Relaxed crystal structures

KFe2F6 (Imma), relaxed in r2SCAN+U:
{"group": "Imma", "cell": {"a": 7.075, "b": 7.5, "c": 10.48}, "sites": [["K", "4e", 0, 0.25, 0.5978], ["Fe", "4a", 0, 0, 0], ["Fe", "4c", 0.25, 0.25, 0.25], ["F", "4e", 0, 0.25, 0.3366], ["F", "4e", 0, 0.25, 0.951], ["F", "16j", 0.1962, 0.0373, 0.1242]]}

KZnFeF6 (Imma), relaxed in r2SCAN+U:
{"group": "Imma", "cell": {"a": 7.136, "b": 7.404, "c": 10.476}, "sites": [["K", "4e", 0, 0.25, 0.5818], ["Fe", "4a", 0, 0, 0], ["Zn", "4c", 0.25, 0.25, 0.25], ["F", "4e", 0, 0.25, 0.3258], ["F", "4e", 0, 0.25, 0.9407], ["F", "16j", 0.1959, 0.0487, 0.121]]}

KFeF5 (C2/c), relaxed in r2SCAN+U:
{"group": "C2/c", "cell": {"a": 7.262, "b": 7.338, "c": 7.638, "beta": 93.16}, "sites": [["K", "4e", 0, 0.5439, 0.25], ["Fe", "4a", 0, 0, 0], ["F", "4e", 0, 0.919, 0.25], ["F", "8f", 0.0575, 0.2255, 0.0645], ["F", "8f", 0.2383, 0.947, -0.0035]]}

Fe2F7 (Imma), relaxed in PBE+U:
{"group": "Imma", "cell": {"a": 7.385, "b": 10.621, "c": 7.286}, "sites": [["Fe", "4a", 0, 0, 0], ["Fe", "4c", 0.25, 0.25, 0.25], ["F", "4e", 0, 0.25, 0.341], ["F", "8h", 0, 0.0602, 0.7794], ["F", "16j", 0.1856, 0.1206, 0.0694]]}

FeF3 (Fd-3m), relaxed in PBE+U:
{"group": "Fd-3m", "origin": 2, "cell": {"a": 10.49}, "sites": [["Fe", "16c", 0, 0, 0], ["F", "48f", 0.311, 0.125, 0.125]]}

K3FeF6 (P21/c), relaxed in r2SCAN+U:
{"group": "P2_1/n", "cell": {"a": 6.062, "b": 6.288, "c": 8.642, "beta": 90.02}, "sites": [["Fe", "2a", 0, 0, 0], ["K", "2d", 0, 0, 0.5], ["K", "4e", 0.515, 0.9485, 0.2486], ["F", "4e", 0.0936, 0.0397, 0.2132], ["F", "4e", 0.7403, 0.1724, 0.0416], ["F", "4e", 0.1649, 0.255, 0.9418]]}
